Relaxed structures from a DFT study of Cl substituting for Al at the Σ5 (210)[001] symmetric tilt grain boundary in L12 Al3Sc

They can include metastable forms and reference structures, such as a clean host or a free molecule. Learned potentials proposed many of the starting structures, and made any amorphous part.

A periodic cell (Al125ClSc42), relaxed in r2SCAN with the first 24 atoms held:
168
Lattice="12.2598 0 0 0 9.1379 0 0 0 26.415" pbc="T T T"
Al 2.043 1.541 0.216
Al 6.13 1.541 0.216
Al 10.217 1.541 0.216
Sc 0 8.482 0.871
Sc 4.087 8.482 0.871
Sc 8.173 8.482 0.871
Al 2.043 4.019 1.262
Al 6.13 4.019 1.262
Al 10.217 4.019 1.262
Al 0 2.273 1.929
Al 4.087 2.273 1.929
Al 8.173 2.273 1.929
Al 0 6.841 24.487
Al 4.087 6.841 24.487
Al 8.173 6.841 24.487
Al 2.043 8.588 25.153
Al 6.13 8.588 25.153
Al 10.217 8.588 25.153
Sc 0 3.913 25.544
Sc 4.087 3.913 25.544
Sc 8.173 3.913 25.544
Al 2.043 6.11 26.199
Al 6.13 6.11 26.199
Al 10.217 6.11 26.199
Al 2.044 6.921 2.251
Al 6.13 6.921 2.252
Al 10.219 6.92 2.253
Al 2.043 0.449 2.853
Al 6.133 0.457 2.856
Al 10.214 0.457 2.855
Sc 4.091 5.029 2.966
Sc 8.173 5.023 2.975
Sc 12.255 5.029 2.968
Al 2.042 3.201 3.842
Al 0.006 7.789 3.818
Al 4.08 7.79 3.819
Al 8.173 7.786 3.819
Al 6.132 3.2 3.879
Al 10.211 3.2 3.88
Sc 4.09 1.382 4.729
Sc 8.172 1.387 4.734
Sc 12.254 1.381 4.73
Al 2.042 5.911 4.807
Al 6.134 5.917 4.811
Al 10.21 5.916 4.811
Al 2.042 8.678 5.647
Al 6.156 8.668 5.617
Al 10.189 8.668 5.619
Al 4.1 4.105 5.71
Al 8.171 4.107 5.714
Al 12.242 4.105 5.71
Al 2.042 2.313 6.441
Al 6.138 2.302 6.599
Al 10.206 2.3 6.6
Sc 4.09 6.834 6.597
Sc 8.172 6.84 6.605
Sc 12.251 6.834 6.598
Al 4.229 0.4 7.367
Al 12.117 0.4 7.371
Al 8.172 0.459 7.494
Al 2.042 4.965 7.564
Al 6.121 5.012 7.582
Al 10.223 5.012 7.585
Al 2.04 7.605 8.35
Al 6.136 7.765 8.399
Al 10.204 7.765 8.399
Sc 0.056 3.124 8.505
Sc 4.029 3.124 8.505
Sc 8.172 3.189 8.479
Cl 2.058 1.302 8.937
Al 6.119 1.395 9.33
Al 10.228 1.394 9.332
Al 4.089 5.921 9.402
Al 8.17 5.928 9.4
Al 12.252 5.918 9.404
Sc 8.17 8.711 10.231
Sc 0.05 8.777 10.17
Sc 4.027 8.785 10.165
Al 6.114 4.141 10.369
Al 10.227 4.14 10.368
Al 2.04 4.213 10.433
Al 6.106 6.835 10.964
Al 10.229 6.833 10.965
Al 2.04 6.887 10.974
Al 8.17 2.322 11.304
Al 4.1 2.363 11.381
Al 12.241 2.359 11.376
Al 2.04 0.607 11.999
Al 6.11 0.568 11.95
Al 10.23 0.566 11.951
Sc 4.087 5.317 12.398
Sc 8.172 5.268 12.36
Sc 12.257 5.319 12.398
Al 6.138 3.055 13.015
Al 10.201 3.052 13.013
Al 2.037 3.086 13.051
Al 6.134 7.623 13.45
Al 2.04 7.64 13.478
Al 10.21 7.621 13.45
Sc 4.088 0.674 14.12
Sc 8.171 0.68 14.088
Sc 12.253 0.676 14.117
Al 6.135 5.147 14.501
Al 10.211 5.143 14.5
Al 2.043 5.175 14.522
Al 4.09 6.894 15.169
Al 8.172 6.887 15.158
Al 12.254 6.892 15.169
Al 2.042 2.231 15.505
Al 6.132 2.237 15.485
Al 10.213 2.239 15.484
Al 2.043 8.698 16.109
Al 6.136 8.701 16.093
Al 10.213 8.701 16.093
Sc 0 4.133 16.205
Sc 4.085 4.134 16.205
Sc 8.172 4.136 16.215
Al 4.088 1.365 17.066
Al 8.173 1.363 17.056
Al 12.256 1.365 17.065
Al 2.043 5.96 17.125
Al 6.131 5.957 17.116
Al 10.216 5.958 17.116
Al 2.043 3.225 18.044
Al 6.129 3.229 18.043
Al 10.216 3.228 18.043
Sc 4.089 7.771 17.98
Sc 8.173 7.769 17.976
Sc 12.255 7.771 17.98
Al 2.042 0.47 18.879
Al 6.13 0.469 18.876
Al 10.214 0.469 18.877
Al 0.001 5.04 18.934
Al 4.083 5.041 18.935
Al 8.171 5.042 18.935
Sc 4.086 2.297 19.833
Sc 8.172 2.298 19.828
Sc 12.258 2.297 19.833
Al 2.042 6.866 19.832
Al 6.129 6.867 19.83
Al 10.215 6.866 19.829
Al -0.001 8.693 20.727
Al 4.086 8.693 20.726
Al 8.173 8.693 20.724
Al 2.042 4.127 20.784
Al 6.129 4.127 20.782
Al 10.216 4.126 20.783
Al 2.042 1.366 21.618
Al 6.13 1.367 21.617
Al 10.215 1.366 21.617
Sc 0 5.963 21.682
Sc 4.085 5.963 21.683
Sc 8.172 5.963 21.682
Al 2.041 7.777 22.543
Al 6.128 7.777 22.541
Al 10.215 7.777 22.542
Al 4.087 3.232 22.599
Al 8.172 3.232 22.597
Al 12.258 3.232 22.598
Sc -0.001 0.466 23.454
Sc 4.087 0.465 23.454
Sc 8.173 0.464 23.453
Al 2.04 5.033 23.565
Al 6.127 5.033 23.561
Al 10.214 5.034 23.56
Al 2.043 2.362 24.167
Al 6.13 2.361 24.168
Al 10.215 2.362 24.168

A periodic cell (Al125ClSc42), relaxed in r2SCAN with the first 24 atoms held:
168
Lattice="12.2598 0 0 0 9.1379 0 0 0 26.415" pbc="T T T"
Al 2.043 1.541 0.216
Al 6.13 1.541 0.216
Al 10.217 1.541 0.216
Sc 0 8.482 0.871
Sc 4.087 8.482 0.871
Sc 8.173 8.482 0.871
Al 2.043 4.019 1.262
Al 6.13 4.019 1.262
Al 10.217 4.019 1.262
Al 0 2.273 1.929
Al 4.087 2.273 1.929
Al 8.173 2.273 1.929
Al 0 6.841 24.487
Al 4.087 6.841 24.487
Al 8.173 6.841 24.487
Al 2.043 8.588 25.153
Al 6.13 8.588 25.153
Al 10.217 8.588 25.153
Sc 0 3.913 25.544
Sc 4.087 3.913 25.544
Sc 8.173 3.913 25.544
Al 2.043 6.11 26.199
Al 6.13 6.11 26.199
Al 10.217 6.11 26.199
Al 2.047 6.932 2.248
Al 10.215 6.931 2.248
Al 6.131 6.928 2.25
Al 2.045 0.468 2.858
Al 6.129 0.464 2.857
Al 10.215 0.464 2.858
Sc -0.001 5.031 2.961
Sc 4.091 5.032 2.964
Sc 8.17 5.031 2.958
Al 0.001 7.795 3.814
Al 4.085 7.801 3.825
Al 8.171 7.796 3.826
Al 2.037 3.205 3.89
Al 6.132 3.198 3.868
Al 10.212 3.204 3.888
Sc 4.091 1.391 4.744
Sc 8.167 1.385 4.74
Sc 12.257 1.373 4.758
Al 2.04 5.935 4.798
Al 6.135 5.932 4.807
Al 10.21 5.936 4.793
Al 2.049 8.688 5.632
Al 10.203 8.686 5.64
Al 4.134 4.104 5.682
Al 8.159 4.111 5.695
Al 12.252 4.098 5.683
Al 6.13 8.696 5.655
Al 2.042 2.275 6.616
Al 6.138 2.297 6.607
Al 10.204 2.265 6.609
Sc 4.092 6.868 6.598
Sc 8.16 6.862 6.603
Sc 12.255 6.866 6.583
Al 2.163 4.961 7.411
Al 12.252 0.433 7.524
Al 4.107 0.485 7.518
Al 8.17 0.465 7.519
Al 10.126 4.982 7.459
Al 6.126 5.043 7.581
Al 6.124 7.788 8.416
Al 10.169 7.834 8.4
Al 2.127 7.932 8.374
Sc 4.095 3.202 8.472
Sc 8.169 3.194 8.47
Sc 12.245 3.163 8.46
Cl 0.353 5.667 8.834
Al 6.133 1.379 9.342
Al 10.205 1.379 9.343
Al 2.053 1.41 9.354
Al 4.055 5.925 9.387
Al 8.172 5.929 9.397
Sc 4.076 8.691 10.274
Sc 8.17 8.683 10.28
Sc 12.257 8.717 10.266
Al 6.125 4.135 10.354
Al 10.172 4.081 10.421
Al 2.133 4.035 10.495
Al 10.285 6.747 10.915
Al 6.116 6.793 10.945
Al 1.992 6.785 10.97
Al 4.103 2.312 11.323
Al 8.171 2.324 11.3
Al 0.001 2.378 11.308
Al 2.04 0.605 11.959
Al 6.131 0.581 11.963
Al 10.222 0.612 11.956
Sc 4.093 5.287 12.374
Sc 8.156 5.278 12.359
Sc 12.259 5.277 12.455
Al 6.137 3.062 13.015
Al 10.197 3.059 13.04
Al 2.066 3.042 13.066
Al 2.075 7.631 13.437
Al 6.135 7.614 13.417
Al 10.197 7.622 13.389
Sc 0.006 0.689 14.089
Sc 4.097 0.67 14.104
Sc 8.17 0.688 14.086
Al 2.059 5.166 14.501
Al 6.133 5.152 14.494
Al 10.204 5.166 14.492
Al -0.001 6.892 15.139
Al 4.099 6.89 15.163
Al 8.172 6.893 15.15
Al 2.049 2.22 15.503
Al 6.132 2.23 15.478
Al 10.216 2.226 15.488
Al 2.052 8.687 16.075
Al 6.137 8.691 16.079
Al 10.217 8.69 16.065
Sc 0.001 4.134 16.191
Sc 4.09 4.129 16.198
Sc 8.175 4.13 16.195
Al -0.001 1.358 17.048
Al 8.175 1.358 17.047
Al 4.093 1.357 17.053
Al 2.049 5.957 17.111
Al 6.134 5.954 17.109
Al 10.217 5.955 17.107
Al 2.045 3.23 18.036
Al 6.133 3.228 18.034
Al 10.218 3.229 18.031
Sc 0.001 7.766 17.958
Sc 4.092 7.767 17.971
Sc 8.175 7.767 17.965
Al 2.044 0.465 18.865
Al 6.134 0.465 18.869
Al 10.219 0.466 18.861
Al 0.001 5.04 18.925
Al 4.087 5.038 18.928
Al 8.175 5.039 18.925
Sc 0.001 2.296 19.821
Sc 4.088 2.294 19.821
Sc 8.175 2.296 19.821
Al 2.043 6.864 19.821
Al 6.132 6.866 19.823
Al 10.218 6.865 19.819
Al 0.001 8.689 20.714
Al 4.089 8.69 20.718
Al 8.174 8.689 20.715
Al 2.043 4.125 20.777
Al 6.131 4.125 20.775
Al 10.218 4.125 20.775
Al 2.043 1.364 21.609
Al 6.131 1.364 21.61
Al 10.218 1.364 21.608
Sc 0 5.961 21.677
Sc 4.087 5.96 21.677
Sc 8.174 5.961 21.676
Al 2.043 7.774 22.537
Al 6.129 7.775 22.537
Al 10.215 7.774 22.536
Al 0.001 3.23 22.592
Al 4.087 3.229 22.593
Al 8.174 3.23 22.593
Sc 0 0.461 23.446
Sc 4.087 0.462 23.447
Sc 8.174 0.462 23.444
Al 2.041 5.031 23.556
Al 6.128 5.033 23.559
Al 10.215 5.032 23.557
Al 2.043 2.359 24.164
Al 6.13 2.36 24.165
Al 10.217 2.36 24.164

A periodic cell (Al125ClSc42), relaxed in r2SCAN with the first 24 atoms held:
168
Lattice="12.2598 0 0 0 9.1379 0 0 0 26.415" pbc="T T T"
Al 2.043 1.541 0.216
Al 6.13 1.541 0.216
Al 10.217 1.541 0.216
Sc 0 8.482 0.871
Sc 4.087 8.482 0.871
Sc 8.173 8.482 0.871
Al 2.043 4.019 1.262
Al 6.13 4.019 1.262
Al 10.217 4.019 1.262
Al 0 2.273 1.929
Al 4.087 2.273 1.929
Al 8.173 2.273 1.929
Al 0 6.841 24.487
Al 4.087 6.841 24.487
Al 8.173 6.841 24.487
Al 2.043 8.588 25.153
Al 6.13 8.588 25.153
Al 10.217 8.588 25.153
Sc 0 3.913 25.544
Sc 4.087 3.913 25.544
Sc 8.173 3.913 25.544
Al 2.043 6.11 26.199
Al 6.13 6.11 26.199
Al 10.217 6.11 26.199
Al 2.043 6.914 2.253
Al 6.133 6.916 2.251
Al 10.22 6.914 2.255
Al 2.042 0.451 2.856
Al 6.132 0.452 2.855
Al 10.217 0.452 2.858
Sc 0.001 5.017 2.978
Sc 4.085 5.018 2.974
Sc 8.176 5.018 2.97
Al 0 7.782 3.826
Al 4.086 7.782 3.818
Al 8.175 7.781 3.824
Al 2.041 3.185 3.878
Al 6.129 3.184 3.876
Al 10.216 3.188 3.88
Sc 4.083 1.367 4.731
Sc 8.176 1.367 4.744
Sc 12.258 1.371 4.74
Al 2.039 5.91 4.812
Al 6.133 5.908 4.803
Al 10.218 5.911 4.811
Al 2.039 8.67 5.637
Al 6.131 8.663 5.638
Al 0 4.093 5.712
Al 4.082 4.084 5.697
Al 8.178 4.09 5.699
Al 10.22 8.669 5.652
Al 2.041 2.251 6.606
Al 6.127 2.256 6.589
Al 10.217 2.263 6.601
Sc 0 6.839 6.61
Sc 4.082 6.837 6.581
Sc 8.177 6.828 6.594
Al 0.002 0.441 7.498
Al 4.082 0.432 7.473
Al 8.171 0.429 7.496
Al 6.13 4.984 7.529
Al 2.046 4.999 7.562
Al 10.212 4.996 7.558
Sc 4.088 3.13 8.445
Sc 8.17 3.158 8.445
Al 6.138 7.734 8.373
Al 10.206 7.748 8.399
Al 2.039 7.769 8.407
Sc 12.255 3.164 8.464
Al 6.13 1.332 9.305
Al 10.203 1.339 9.31
Al 4.128 5.845 9.305
Al 2.042 1.343 9.36
Al 8.156 5.886 9.374
Al 12.237 5.899 9.386
Sc 4.082 8.628 10.165
Sc 8.144 8.639 10.232
Al 2.048 4.019 10.318
Al 6.13 4.047 10.318
Al 10.194 4.062 10.346
Sc 0.021 8.669 10.253
Al 2.107 6.603 10.887
Al 6.09 6.75 10.971
Al 10.212 6.766 10.974
Al 4.021 2.202 11.289
Al 8.162 2.256 11.253
Al 12.217 2.319 11.269
Al 6.075 0.513 11.916
Al 10.177 0.551 11.923
Sc 4.122 5.013 12.216
Sc 12.184 5.081 12.283
Sc 8.15 5.18 12.323
Cl 1.191 8.639 12.522
Al 3.448 7.727 12.824
Al 6.161 2.989 12.988
Al 10.166 3.021 12.996
Al 2.027 3.024 13.059
Al 6.214 7.606 13.46
Al 10.153 7.624 13.454
Sc 8.152 0.726 14.087
Sc 12.104 0.814 14.134
Sc 4.234 0.895 14.139
Al 2.08 5.421 14.265
Al 6.136 5.121 14.461
Al 10.185 5.132 14.468
Al 12.225 6.908 15.116
Al 4.143 6.941 15.189
Al 8.173 6.888 15.173
Al 2.028 2.179 15.476
Al 6.178 2.314 15.509
Al 10.16 2.314 15.502
Al 2.054 8.69 16.006
Sc 0.036 4.152 16.119
Sc 4.044 4.152 16.126
Al 10.195 8.743 16.098
Al 6.155 8.754 16.107
Sc 8.164 4.177 16.242
Al 2.042 5.991 17.035
Al 4.094 1.399 17.064
Al 8.171 1.394 17.086
Al 12.235 1.398 17.057
Al 6.121 5.981 17.096
Al 10.24 5.989 17.07
Sc 0.003 7.795 17.949
Al 2.037 3.259 18.007
Al 6.115 3.27 18.049
Al 10.227 3.272 18.043
Sc 4.085 7.8 17.967
Sc 8.169 7.79 17.973
Al 2.038 0.496 18.84
Al 6.128 0.5 18.877
Al 10.216 0.491 18.875
Al 0.01 5.063 18.899
Al 4.068 5.068 18.896
Al 8.168 5.069 18.941
Sc 0 2.322 19.823
Sc 4.075 2.323 19.82
Sc 8.173 2.33 19.839
Al 2.037 6.884 19.803
Al 6.122 6.888 19.82
Al 10.224 6.885 19.811
Al 0.001 8.71 20.709
Al 4.08 8.713 20.718
Al 8.173 8.712 20.72
Al 2.038 4.149 20.76
Al 6.123 4.148 20.776
Al 10.221 4.147 20.774
Al 2.041 1.381 21.605
Al 6.125 1.384 21.613
Al 10.218 1.381 21.612
Sc 0 5.978 21.672
Sc 4.08 5.979 21.669
Sc 8.173 5.979 21.676
Al 2.04 7.789 22.531
Al 6.125 7.79 22.535
Al 10.216 7.79 22.535
Al 0.001 3.244 22.591
Al 4.083 3.246 22.59
Al 8.172 3.245 22.598
Sc 0.001 0.472 23.45
Sc 4.083 0.472 23.451
Sc 8.173 0.474 23.452
Al 2.04 5.043 23.554
Al 6.125 5.044 23.556
Al 10.216 5.044 23.558
Al 2.043 2.37 24.164
Al 6.126 2.37 24.166
Al 10.217 2.369 24.166

A slab (Al125ClSc42), relaxed in r2SCAN with the first 24 atoms held:
168
Lattice="12.2598 0 0 0 9.1379 0 0 0 38.92" pbc="T T F"
Al 0.001 6.84 17.536
Al 4.088 6.84 17.536
Al 8.174 6.84 17.536
Al 2.044 8.568 18.208
Al 6.131 8.568 18.208
Al 10.217 8.568 18.208
Sc 0.001 3.914 18.576
Sc 4.088 3.914 18.576
Sc 8.174 3.914 18.576
Al 2.044 6.105 19.265
Al 6.131 6.105 19.265
Al 10.217 6.105 19.265
Al 2.044 1.536 19.653
Al 6.131 1.536 19.653
Al 10.217 1.536 19.653
Sc 0.001 8.483 20.342
Sc 4.088 8.483 20.342
Sc 8.174 8.483 20.342
Al 2.044 3.999 20.71
Al 6.131 3.999 20.71
Al 10.217 3.999 20.71
Al 0.001 2.271 21.382
Al 4.088 2.271 21.382
Al 8.174 2.271 21.382
Al 2.038 7.721 6.491
Al 6.125 7.721 6.491
Al 10.211 7.721 6.491
Sc 4.083 0.465 7.272
Sc 8.169 0.465 7.272
Sc 12.256 0.465 7.272
Al 2.037 5.135 7.478
Al 6.124 5.135 7.479
Al 10.211 5.135 7.479
Al 4.082 6.812 8.111
Al 8.169 6.812 8.111
Al 12.256 6.812 8.111
Al 2.041 2.311 8.266
Al 6.128 2.311 8.267
Al 10.214 2.311 8.267
Al 2.04 8.659 9.119
Al 6.127 8.659 9.119
Al 10.213 8.659 9.119
Sc 4.083 4.131 9.238
Sc 8.17 4.131 9.238
Sc 12.256 4.131 9.238
Al 4.083 1.38 10.036
Al 8.17 1.38 10.036
Al 12.257 1.38 10.036
Al 2.039 5.967 10.126
Al 6.126 5.967 10.127
Al 10.213 5.967 10.127
Al 2.04 3.2 11.014
Al 6.127 3.2 11.014
Al 10.214 3.2 11.014
Sc 4.083 7.79 11.017
Sc 8.17 7.79 11.017
Sc 12.256 7.79 11.017
Al 2.041 0.478 11.905
Al 6.127 0.478 11.905
Al 10.214 0.478 11.905
Al 4.083 5.048 11.951
Al 8.17 5.048 11.951
Al 12.257 5.048 11.951
Sc 4.084 2.301 12.838
Sc 8.171 2.301 12.838
Sc 12.257 2.301 12.838
Al 2.041 6.867 12.858
Al 6.128 6.867 12.858
Al 10.214 6.867 12.858
Al 2.041 4.13 13.798
Al 6.128 4.13 13.798
Al 10.214 4.13 13.799
Al 4.084 8.697 13.765
Al 8.17 8.697 13.765
Al 12.257 8.697 13.765
Al 2.04 1.371 14.644
Al 6.127 1.371 14.644
Al 10.214 1.371 14.644
Sc 4.085 5.965 14.721
Sc 8.171 5.966 14.72
Sc 12.258 5.966 14.721
Al -0.001 3.233 15.618
Al 4.086 3.232 15.618
Al 8.172 3.232 15.619
Al 2.041 7.782 15.586
Al 6.128 7.782 15.586
Al 10.214 7.782 15.586
Sc 0 0.467 16.506
Sc 4.086 0.467 16.506
Sc 8.173 0.468 16.506
Al 2.042 5.038 16.596
Al 6.129 5.037 16.596
Al 10.215 5.037 16.596
Al 2.044 2.37 17.192
Al 6.13 2.37 17.192
Al 10.217 2.37 17.192
Al 2.043 6.938 21.726
Al 6.131 6.939 21.726
Al 10.215 6.939 21.726
Al 2.042 0.469 22.319
Al 6.131 0.468 22.322
Al 10.213 0.468 22.321
Sc 4.088 5.035 22.416
Sc 8.173 5.035 22.412
Sc 12.258 5.035 22.416
Al 2.041 3.21 23.327
Al 6.129 3.212 23.336
Al 10.212 3.212 23.336
Al 4.089 7.802 23.296
Al 8.172 7.801 23.3
Al 12.256 7.802 23.295
Sc 4.088 1.396 24.197
Sc 8.171 1.397 24.2
Sc 12.254 1.396 24.195
Al 2.041 5.939 24.273
Al 6.132 5.94 24.275
Al 10.21 5.939 24.275
Al 2.041 8.699 25.107
Al 6.133 8.698 25.12
Al 10.21 8.698 25.12
Al 0 4.126 25.159
Al 4.082 4.125 25.159
Al 8.17 4.126 25.158
Al 2.041 2.301 26.053
Al 6.129 2.297 26.067
Al 10.212 2.298 26.067
Sc 4.09 6.87 26.065
Sc 8.171 6.868 26.091
Sc 12.251 6.87 26.066
Al 4.097 0.476 26.956
Al 8.17 0.481 26.971
Al 12.243 0.476 26.955
Al 6.127 5.045 27.02
Al 10.215 5.047 27.021
Al 2.041 5.052 27.028
Sc 4.083 3.216 27.911
Sc 8.17 3.221 27.907
Sc 12.256 3.218 27.911
Al 2.041 7.78 27.865
Al 6.129 7.765 27.915
Al 10.212 7.765 27.914
Al 2.04 1.379 28.726
Al 6.126 1.411 28.82
Al 10.213 1.411 28.818
Al 4.103 5.945 28.873
Al 8.171 5.946 28.906
Al 12.236 5.945 28.872
Sc 4.087 8.706 29.668
Sc 8.17 8.703 29.693
Sc 12.252 8.707 29.666
Al 2.04 4.067 29.785
Al 6.116 4.105 29.825
Al 10.226 4.107 29.825
Al 2.04 6.895 30.474
Al 6.104 6.878 30.693
Al 10.238 6.878 30.69
Al 0.002 2.246 30.819
Al 4.081 2.244 30.821
Al 8.17 2.259 30.813
Al 2.039 0.548 31.356
Al 6.138 0.574 31.448
Al 10.2 0.576 31.444
Sc 0.154 5.034 31.713
Sc 3.927 5.036 31.713
Sc 8.17 5.038 31.671
Al 6.094 3.164 32.426
Al 10.247 3.166 32.423
Cl 2.041 5.155 33.443

A slab (Al125ClSc42), relaxed in r2SCAN with the first 24 atoms held:
168
Lattice="12.2598 0 0 0 9.1379 0 0 0 38.92" pbc="T T F"
Al 0.001 6.84 17.536
Al 4.088 6.84 17.536
Al 8.174 6.84 17.536
Al 2.044 8.568 18.208
Al 6.131 8.568 18.208
Al 10.217 8.568 18.208
Sc 0.001 3.914 18.576
Sc 4.088 3.914 18.576
Sc 8.174 3.914 18.576
Al 2.044 6.105 19.265
Al 6.131 6.105 19.265
Al 10.217 6.105 19.265
Al 2.044 1.536 19.653
Al 6.131 1.536 19.653
Al 10.217 1.536 19.653
Sc 0.001 8.483 20.342
Sc 4.088 8.483 20.342
Sc 8.174 8.483 20.342
Al 2.044 3.999 20.71
Al 6.131 3.999 20.71
Al 10.217 3.999 20.71
Al 0.001 2.271 21.382
Al 4.088 2.271 21.382
Al 8.174 2.271 21.382
Al 2.038 7.72 6.491
Al 6.125 7.72 6.491
Al 10.211 7.72 6.491
Sc 4.083 0.464 7.273
Sc 8.169 0.464 7.273
Sc 12.256 0.464 7.273
Al 2.038 5.133 7.479
Al 6.124 5.133 7.479
Al 10.211 5.133 7.479
Al 4.082 6.811 8.111
Al 8.169 6.811 8.111
Al 12.256 6.811 8.111
Al 2.041 2.31 8.267
Al 6.128 2.31 8.267
Al 10.214 2.31 8.267
Al 2.04 8.658 9.119
Al 6.127 8.658 9.119
Al 10.213 8.658 9.119
Sc 4.083 4.13 9.239
Sc 8.17 4.13 9.239
Sc 12.256 4.13 9.239
Al 4.083 1.379 10.037
Al 8.17 1.379 10.037
Al 12.257 1.379 10.037
Al 2.039 5.966 10.127
Al 6.126 5.966 10.127
Al 10.213 5.966 10.127
Al 2.041 3.199 11.014
Al 6.127 3.199 11.014
Al 10.214 3.199 11.014
Sc 4.083 7.789 11.018
Sc 8.17 7.789 11.018
Sc 12.256 7.789 11.018
Al 2.041 0.477 11.905
Al 6.128 0.477 11.906
Al 10.214 0.477 11.906
Al 4.083 5.046 11.952
Al 8.17 5.046 11.952
Al 12.257 5.046 11.952
Sc 4.084 2.299 12.838
Sc 8.171 2.299 12.838
Sc 12.257 2.299 12.838
Al 2.041 6.866 12.859
Al 6.128 6.866 12.859
Al 10.214 6.866 12.859
Al 2.041 4.128 13.799
Al 6.128 4.128 13.799
Al 10.215 4.129 13.799
Al 4.084 8.695 13.765
Al 8.171 8.695 13.765
Al 12.257 8.695 13.765
Al 2.04 1.37 14.644
Al 6.127 1.369 14.645
Al 10.214 1.37 14.645
Sc 4.085 5.964 14.721
Sc 8.171 5.965 14.721
Sc 12.258 5.964 14.721
Al -0.001 3.232 15.618
Al 4.086 3.231 15.619
Al 8.172 3.232 15.619
Al 2.041 7.781 15.586
Al 6.128 7.781 15.586
Al 10.214 7.781 15.586
Sc -0.001 0.467 16.506
Sc 4.087 0.467 16.506
Sc 8.173 0.467 16.506
Al 2.042 5.036 16.596
Al 6.129 5.036 16.596
Al 10.216 5.037 16.596
Al 2.044 2.369 17.192
Al 6.13 2.369 17.192
Al 10.217 2.37 17.192
Al 2.043 6.942 21.721
Al 6.132 6.944 21.727
Al 10.214 6.944 21.728
Al 2.043 0.471 22.319
Al 6.132 0.472 22.324
Al 10.212 0.472 22.324
Sc 4.09 5.042 22.402
Sc 8.173 5.041 22.412
Sc 12.256 5.042 22.403
Al 2.041 3.215 23.326
Al 6.129 3.215 23.332
Al 10.211 3.215 23.332
Al 0.001 7.805 23.298
Al 4.084 7.805 23.298
Al 8.172 7.806 23.306
Sc 4.087 1.397 24.195
Sc 8.17 1.399 24.21
Sc 12.255 1.398 24.196
Al 2.041 5.942 24.259
Al 6.13 5.946 24.277
Al 10.212 5.945 24.277
Al 4.088 4.132 25.138
Al 12.253 4.133 25.138
Al 2.041 8.703 25.127
Al 6.129 8.702 25.13
Al 10.214 8.703 25.13
Al 8.17 4.134 25.162
Al 2.041 2.293 26.042
Al 6.13 2.301 26.066
Al 10.211 2.301 26.066
Sc 0 6.874 26.07
Sc 4.082 6.874 26.07
Sc 8.171 6.872 26.095
Al 4.086 0.479 26.966
Al 8.17 0.48 26.99
Al 12.253 0.479 26.966
Al 2.041 5.04 26.974
Al 6.124 5.061 27.036
Al 10.218 5.061 27.037
Sc 4.082 3.221 27.859
Sc 8.17 3.225 27.919
Sc 12.257 3.222 27.859
Al 2.04 7.763 27.895
Al 6.12 7.779 27.919
Al 10.224 7.779 27.92
Al 2.041 1.408 28.787
Al 6.114 1.408 28.804
Al 10.225 1.408 28.804
Al 0.028 5.948 28.87
Al 4.055 5.946 28.869
Al 8.17 5.955 28.89
Al 2.039 4.105 29.725
Sc 0.044 8.697 29.696
Sc 4.037 8.698 29.693
Sc 8.171 8.711 29.724
Al 6.092 4.122 29.802
Al 10.247 4.12 29.802
Al 6.072 6.876 30.644
Al 10.271 6.875 30.642
Al 0.002 2.292 30.742
Al 4.079 2.292 30.74
Al 8.171 2.262 30.88
Al 6.069 0.598 31.441
Al 10.269 0.599 31.442
Al 2.041 0.609 31.453
Sc 8.17 5.064 31.639
Sc 0.213 5.159 31.708
Sc 3.867 5.16 31.705
Al 2.039 3.052 32.357
Al 6.054 3.237 32.417
Al 10.285 3.236 32.421
Cl 2.04 6.539 32.843
